Relaxed structures: AgIn2AsSe2

Films of AgIn2AsSe2 with (100) faces were cut to different thicknesses. Each has the bulk's composition, and bare surfaces. Indices refer to the conventional cell of the ordered crystal (I-4m2). The in-plane lattice was held at the bulk's, and all atoms relaxed.

AgIn2AsSe2 (I-4m2), relaxed in GAM (VASP):
{"group": "I-4m2", "cell": {"a": 4.396, "c": 19.254}, "sites": [["Ag", "2a", 0, 0, 0], ["As", "2c", 0, 0.5, 0.25], ["In", "4e", 0, 0, 0.3314], ["Se", "4f", 0, 0.5, 0.5874]]}

AgIn2AsSe2 (I-4m2), relaxed in r2SCAN+D3(BJ)-ATM (our DFT code):
{"group": "I-4m2", "cell": {"a": 4.255, "c": 18.486}, "sites": [["Ag", "2a", 0, 0, 0], ["As", "2c", 0, 0.5, 0.25], ["In", "4e", 0, 0, 0.3326], ["Se", "4f", 0, 0.5, 0.5843]]}

The (100) surface of AgIn2AsSe2 (I-4m2), 4.3 Å film, relaxed in r2SCAN (our DFT code):
12
Lattice="4.2726 0 0 0 18.5701 0 0 0 15.1307" pbc="T T F"
Se 0 16.752 5.575
As 0 4.683 6.62
Se 0 10.368 6.704
In 2.136 15.774 6.708
Ag 0 0.112 7.339
In 2.136 3.377 7.46
In 0 12.663 7.671
Ag 2.136 9.397 7.792
Se 2.136 1.083 8.426
In 0 6.489 8.423
As 2.136 13.968 8.511
Se 2.136 7.467 9.556

The (100) surface of AgIn2AsSe2 (I-4m2), 4.3 Å film, relaxed in PBEsol (VASP):
12
Lattice="4.2638 0 0 0 18.2629 0 0 0 15.1307" pbc="T T F"
Se 0 16.494 5.538
As 0 4.626 6.6
Se 0 10.142 6.739
In 2.132 15.564 6.719
Ag 0 0.073 7.334
In 2.132 3.324 7.454
In 0 12.455 7.676
Ag 2.132 9.204 7.797
Se 2.132 1.01 8.392
In 0 6.433 8.411
As 2.132 13.758 8.531
Se 2.132 7.363 9.592

The (100) surface of AgIn2AsSe2 (I-4m2), 4.3 Å film, relaxed in GAM (VASP):
12
Lattice="4.3962 0 0 0 19.254 0 0 0 15.1307" pbc="T T F"
Se 0 17.359 5.607
As 0 4.829 6.625
In 2.198 16.256 6.631
Se 0 10.817 6.661
Ag 0 0.199 7.38
In 2.198 3.488 7.455
In 0 13.115 7.676
Ag 2.198 9.826 7.751
Se 2.198 1.19 8.47
In 0 6.629 8.499
As 2.198 14.456 8.505
Se 2.198 7.732 9.524

The (100) surface of AgIn2AsSe2 (I-4m2), 4.3 Å film, relaxed in r2SCAN+D3(BJ)-ATM (our DFT code):
12
Lattice="4.2552 0 0 0 18.4864 0 0 0 15.1307" pbc="T T F"
Se 0 16.68 5.562
As 0 4.668 6.614
Se 0 10.317 6.686
In 2.128 15.715 6.713
Ag 0 0.097 7.346
In 2.128 3.361 7.464
In 0 12.605 7.666
Ag 2.128 9.341 7.785
Se 2.128 1.074 8.445
In 0 6.471 8.418
As 2.128 13.911 8.516
Se 2.128 7.437 9.569

The (100) surface of AgIn2AsSe2 (I-4m2), 6.4 Å film, relaxed in r2SCAN (our DFT code):
18
Lattice="4.2726 0 0 0 18.5701 0 0 0 17.2614" pbc="T T F"
As 0 4.58 6.229
Se 0 17.047 6.192
Se 0 10.914 6.405
In 2.136 3.267 6.872
In 2.136 15.737 6.878
Ag 2.136 9.639 7.141
Se 2.136 1.29 8.631
In 0 5.838 8.631
Se 2.136 7.421 8.631
In 0 12.126 8.631
As 2.136 13.825 8.631
Ag 0 18.195 8.631
Ag 2.136 9.639 10.12
In 2.136 3.267 10.39
In 2.136 15.737 10.383
Se 0 10.914 10.857
As 0 4.58 11.032
Se 0 17.047 11.07

The (100) surface of AgIn2AsSe2 (I-4m2), 6.4 Å film, relaxed in PBEsol (VASP):
18
Lattice="4.2638 0 0 0 18.2629 0 0 0 17.2614" pbc="T T F"
As 0 4.498 6.224
Se 0 16.846 6.204
Se 0 10.675 6.414
In 2.132 3.187 6.891
In 2.132 15.548 6.917
Ag 2.132 9.48 7.161
Se 2.132 1.2 8.631
In 0 5.715 8.631
Se 2.132 7.306 8.631
In 0 11.922 8.631
As 2.132 13.596 8.631
Ag 0 17.858 8.631
Ag 2.132 9.48 10.1
In 2.132 15.548 10.345
In 2.132 3.187 10.371
Se 0 10.675 10.847
As 0 4.498 11.038
Se 0 16.846 11.057

The (100) surface of AgIn2AsSe2 (I-4m2), 6.4 Å film, relaxed in GAM (VASP):
18
Lattice="4.3962 0 0 0 19.254 0 0 0 17.2614" pbc="T T F"
As 0 4.824 6.159
Se 0 17.536 6.171
Se 0 11.331 6.358
In 2.198 3.471 6.772
In 2.198 16.182 6.772
Ag 2.198 9.905 6.922
Se 2.198 1.506 8.631
In 0 6.103 8.631
Se 2.198 7.718 8.631
In 0 12.551 8.631
As 2.198 14.268 8.631
Ag 0 19.081 8.631
Ag 2.198 9.905 10.34
In 2.198 3.471 10.489
In 2.198 16.182 10.489
Se 0 11.331 10.903
As 0 4.824 11.103
Se 0 17.536 11.09

The (100) surface of AgIn2AsSe2 (I-4m2), 6.4 Å film, relaxed in r2SCAN+D3(BJ)-ATM (our DFT code):
18
Lattice="4.2552 0 0 0 18.4864 0 0 0 17.2614" pbc="T T F"
As 0 4.559 6.229
Se 0 16.985 6.185
Se 0 10.874 6.4
In 2.128 3.242 6.873
In 2.128 15.671 6.879
Ag 2.128 9.593 7.144
Se 2.128 1.272 8.631
In 0 5.805 8.631
Se 2.128 7.387 8.631
In 0 12.07 8.631
As 2.128 13.767 8.631
Ag 0 18.095 8.631
Ag 2.128 9.593 10.118
In 2.128 3.242 10.388
In 2.128 15.671 10.383
Se 0 10.874 10.861
As 0 4.559 11.032
Se 0 16.985 11.076

The (100) surface of AgIn2AsSe2 (I-4m2), 8.5 Å film, relaxed in r2SCAN (our DFT code):
24
Lattice="4.2726 0 0 0 18.5701 0 0 0 19.3921" pbc="T T F"
As 0 4.241 6.063
Se 0 11.092 6.26
Se 0 17.12 6.494
Ag 2.136 9.86 7.002
In 2.136 3.112 7.061
In 2.136 15.936 7.389
In 0 5.935 8.091
Se 2.136 7.51 8.211
In 0 12.379 8.403
Se 2.136 1.348 8.944
As 2.136 13.902 8.943
Ag 0 18.271 8.962
As 0 4.617 10.449
Ag 2.136 8.986 10.43
Se 0 10.633 10.448
In 2.136 3.094 10.989
Se 0 16.795 11.181
In 2.136 15.22 11.302
In 0 6.651 12.003
In 0 12.397 12.331
Ag 0 0.575 12.391
Se 2.136 7.835 12.898
Se 2.136 1.807 13.132
As 2.136 13.526 13.33

The (100) surface of AgIn2AsSe2 (I-4m2), 8.5 Å film, relaxed in PBEsol (VASP):
24
Lattice="4.2638 0 0 0 18.2629 0 0 0 19.3921" pbc="T T F"
As 0 4.171 6.072
Se 0 10.845 6.277
Se 0 16.888 6.442
Ag 2.132 9.691 7.011
In 2.132 3.048 7.09
In 2.132 15.761 7.419
In 0 5.845 8.113
Se 2.132 7.429 8.274
In 0 12.162 8.42
As 2.132 13.678 8.931
Ag 0 17.93 8.876
Se 2.132 1.26 8.953
Se 0 10.391 10.439
As 0 4.547 10.461
Ag 2.132 8.798 10.516
In 2.132 3.031 10.972
Se 0 16.561 11.118
In 2.132 14.977 11.279
In 0 6.629 11.974
In 0 12.179 12.303
Ag 0 0.56 12.381
Se 2.132 7.757 12.95
Se 2.132 1.713 13.115
As 2.132 13.303 13.32

The (100) surface of AgIn2AsSe2 (I-4m2), 8.5 Å film, relaxed in GAM (VASP):
24
Lattice="4.3962 0 0 0 19.254 0 0 0 19.3921" pbc="T T F"
As 0 4.56 6.012
Se 0 11.486 6.218
Se 0 17.583 6.295
Ag 2.198 10.106 6.745
In 2.198 3.333 6.919
In 2.198 16.305 7.051
In 0 6.222 8.157
Se 2.198 7.814 8.3
In 0 12.805 8.403
Ag 0 19.053 8.748
Se 2.198 1.5 8.804
As 2.198 14.384 8.838
As 0 4.757 10.554
Ag 2.198 9.426 10.644
Se 0 11.127 10.588
In 2.198 3.178 10.989
Se 0 17.441 11.092
In 2.198 15.849 11.235
In 0 6.678 12.341
In 0 12.96 12.473
Ag 0 0.479 12.647
Se 2.198 7.956 13.097
Se 2.198 1.859 13.175
As 2.198 14.187 13.38

The (100) surface of AgIn2AsSe2 (I-4m2), 8.5 Å film, relaxed in r2SCAN+D3(BJ)-ATM (our DFT code):
24
Lattice="4.2552 0 0 0 18.4864 0 0 0 19.3921" pbc="T T F"
As 0 4.181 6.059
Se 0 11.06 6.253
Se 0 17.076 6.512
Ag 2.128 9.83 7.025
In 2.128 3.062 7.074
In 2.128 15.903 7.431
In 0 5.891 8.068
Se 2.128 7.466 8.182
In 0 12.341 8.395
Se 2.128 1.329 8.979
As 2.128 13.852 8.957
Ag 0 18.17 8.998
As 0 4.609 10.435
Ag 2.128 8.927 10.395
Se 0 10.572 10.413
In 2.128 3.098 10.998
Se 0 16.709 11.21
In 2.128 15.134 11.324
In 0 6.66 11.961
In 0 12.306 12.318
Ag 0 0.587 12.367
Se 2.128 7.833 12.88
Se 2.128 1.817 13.139
As 2.128 13.425 13.333

The (100) surface of AgIn2AsSe2 (I-4m2), 10.7 Å film, relaxed in r2SCAN (our DFT code):
30
Lattice="4.2726 0 0 0 18.5701 0 0 0 21.5228" pbc="T T F"
Se 0 17.035 6.072
As 0 4.625 6.234
Se 0 10.918 6.428
In 2.136 3.375 7.013
In 2.136 15.849 6.959
Ag 2.136 9.712 7.206
Ag 0 18.311 8.419
In 0 5.993 8.526
In 0 12.29 8.531
Se 2.136 7.541 8.65
As 2.136 13.899 8.633
Se 2.136 1.349 8.653
In 2.136 2.948 10.761
As 0 4.503 10.761
Ag 2.136 9.224 10.761
Se 0 10.884 10.761
In 2.136 15.418 10.761
Se 0 16.991 10.761
Se 2.136 1.349 12.87
Se 2.136 7.541 12.873
As 2.136 13.899 12.89
In 0 5.993 12.997
In 0 12.29 12.992
Ag 0 18.311 13.104
Ag 2.136 9.712 14.316
In 2.136 3.375 14.51
In 2.136 15.849 14.564
Se 0 10.918 15.095
As 0 4.625 15.289
Se 0 17.035 15.451

The (100) surface of AgIn2AsSe2 (I-4m2), 10.7 Å film, relaxed in PBEsol (VASP):
30
Lattice="4.2638 0 0 0 18.2629 0 0 0 21.5228" pbc="T T F"
Se 0 16.851 6.061
As 0 4.538 6.246
Se 0 10.682 6.449
In 2.132 3.29 7.048
In 2.132 15.713 7.014
Ag 2.132 9.546 7.224
Ag 0 17.96 8.43
In 0 5.888 8.537
In 0 12.091 8.542
As 2.132 13.685 8.609
Se 2.132 1.247 8.663
Se 2.132 7.445 8.689
In 2.132 2.854 10.761
As 0 4.406 10.761
Ag 2.132 9.092 10.761
Se 0 10.666 10.761
In 2.132 15.153 10.761
Se 0 16.732 10.761
Se 2.132 7.445 12.834
Se 2.132 1.247 12.859
As 2.132 13.685 12.913
In 0 5.888 12.985
In 0 12.091 12.981
Ag 0 17.96 13.092
Ag 2.132 9.546 14.299
In 2.132 3.29 14.475
In 2.132 15.713 14.509
Se 0 10.682 15.074
As 0 4.538 15.277
Se 0 16.851 15.462

The (100) surface of AgIn2AsSe2 (I-4m2), 10.7 Å film, relaxed in GAM (VASP):
30
Lattice="4.3962 0 0 0 19.254 0 0 0 21.5228" pbc="T T F"
Se 0 17.528 6.04
As 0 4.829 6.079
Se 0 11.389 6.311
In 2.198 3.533 6.826
Ag 2.198 9.997 6.842
In 2.198 16.231 6.759
In 0 6.245 8.423
Ag 0 19.138 8.389
Se 2.198 7.828 8.494
In 0 12.715 8.506
Se 2.198 1.548 8.592
As 2.198 14.35 8.61
In 2.198 3.18 10.761
As 0 4.769 10.761
Ag 2.198 9.463 10.761
Se 0 11.251 10.761
In 2.198 15.984 10.761
Se 0 17.569 10.761
Se 2.198 1.548 12.93
As 2.198 14.35 12.912
Se 2.198 7.828 13.029
In 0 12.715 13.017
In 0 6.245 13.099
Ag 0 19.138 13.134
In 2.198 3.533 14.697
Ag 2.198 9.997 14.681
In 2.198 16.231 14.763
Se 0 11.389 15.212
As 0 4.829 15.444
Se 0 17.528 15.483

The (100) surface of AgIn2AsSe2 (I-4m2), 10.7 Å film, relaxed in r2SCAN+D3(BJ)-ATM (our DFT code):
30
Lattice="4.2552 0 0 0 18.4864 0 0 0 21.5228" pbc="T T F"
Se 0 16.974 6.062
As 0 4.603 6.243
Se 0 10.868 6.433
In 2.128 3.35 7.024
In 2.128 15.799 6.971
Ag 2.128 9.669 7.239
Ag 0 18.21 8.42
In 0 5.959 8.535
In 0 12.24 8.531
As 2.128 13.846 8.635
Se 2.128 1.327 8.659
Se 2.128 7.504 8.671
In 2.128 2.92 10.761
As 0 4.471 10.761
Ag 2.128 9.198 10.761
Se 0 10.843 10.761
In 2.128 15.35 10.761
Se 0 16.921 10.761
Se 2.128 1.327 12.864
Se 2.128 7.504 12.852
As 2.128 13.846 12.888
In 0 5.959 12.987
In 0 12.24 12.991
Ag 0 18.21 13.102
Ag 2.128 9.669 14.283
In 2.128 3.35 14.499
In 2.128 15.799 14.552
Se 0 10.868 15.09
As 0 4.603 15.28
Se 0 16.974 15.461
